Relaxed structures: In0.375Ga0.625As0.4375Sb0.5625/AlSb on InAs(001)

Each layer is strained to the substrate's lattice, and an alloy is one quasirandom cell.

A superlattice of the two layers (Al24As9Ga15In9Sb39), relaxed in r2SCAN:
96
Lattice="8.6069 0 0 0 8.6069 0 0 0 36.8635" pbc="T T T"
Ga 4.246 0.029 0.65
Ga 4.347 4.278 0.703
Ga 8.555 4.305 0.672
In 0.044 8.594 0.653
As 6.466 4.27 2
Sb 6.353 0.009 2.17
Sb 2.131 4.292 2.23
Sb 2.237 0.017 2.36
In 6.515 2.293 3.734
In 6.408 6.287 3.66
Ga 2.189 6.416 3.81
Ga 2.079 2.198 3.863
As 0.05 2.206 5.268
Sb 0.037 6.438 5.293
Sb 4.248 2.285 5.362
Sb 4.258 6.309 5.424
In 4.395 0.024 6.948
In 8.527 0.122 6.872
In 0.015 4.218 6.972
Ga 4.285 4.258 7.063
As 6.36 4.266 8.425
As 6.476 0.053 8.534
As 2.242 4.249 8.45
Sb 2.139 0.037 8.559
Ga 6.426 6.428 9.735
Ga 2.18 6.301 9.812
Ga 6.421 2.2 9.881
Ga 2.183 2.292 9.965
As 8.591 2.307 11.193
Sb 8.589 6.309 11.217
As 4.314 2.2 11.31
Sb 4.315 6.434 11.345
In 0.046 0.107 12.617
Ga 4.261 0.144 12.706
Ga 4.385 4.182 12.812
Ga 8.523 4.192 12.778
Sb 6.395 0.047 14.192
As 6.473 4.208 14.161
Sb 2.133 4.242 14.291
Sb 2.208 0.058 14.364
In 6.451 6.331 15.691
Ga 2.172 6.43 15.779
Ga 2.077 2.177 15.947
In 6.541 2.227 15.888
As 0.089 2.168 17.433
Sb 0.075 6.443 17.36
Sb 4.244 6.418 17.392
Sb 4.232 2.183 17.457
Al 0.029 0.096 18.812
Al 0.05 4.213 18.841
Al 4.296 8.592 18.915
Al 4.275 4.314 18.987
Sb 2.132 0.007 20.443
Sb 6.493 0.012 20.4
Sb 6.502 4.294 20.416
Sb 2.12 4.294 20.499
Al 2.151 2.136 22.023
Al 6.466 2.149 21.981
Al 2.125 6.468 22.004
Al 6.492 6.46 21.957
Sb 4.319 2.149 23.543
Sb 4.32 6.458 23.506
Sb 8.6 2.147 23.558
Sb 8.599 6.46 23.565
Al 8.602 0.003 25.108
Al 4.311 4.312 25.083
Al 8.604 4.301 25.105
Al 4.312 8.598 25.085
Sb 2.157 0 26.639
Sb 6.453 0 26.65
Sb 2.158 4.306 26.644
Sb 6.452 4.305 26.655
Al 2.15 2.149 28.196
Al 6.455 2.147 28.202
Al 2.149 6.459 28.196
Al 6.457 6.461 28.201
Sb 4.302 2.138 29.745
Sb 4.302 6.471 29.741
Sb 8.606 2.147 29.761
Sb 8.606 6.46 29.755
Al 4.296 -0.001 31.319
Al 4.309 4.306 31.26
Al 8.594 4.308 31.306
Al 0 8.603 31.325
Sb 2.171 4.308 32.808
Sb 6.425 4.308 32.845
Sb 2.152 8.601 32.888
Sb 6.447 8.603 32.876
Al 2.159 2.188 34.389
Al 6.433 2.163 34.41
Al 2.175 6.415 34.407
Al 6.415 6.443 34.426
Sb 0.003 2.241 35.908
Sb 0.001 6.355 35.896
Sb 4.283 2.167 35.973
Sb 4.283 6.443 36.025
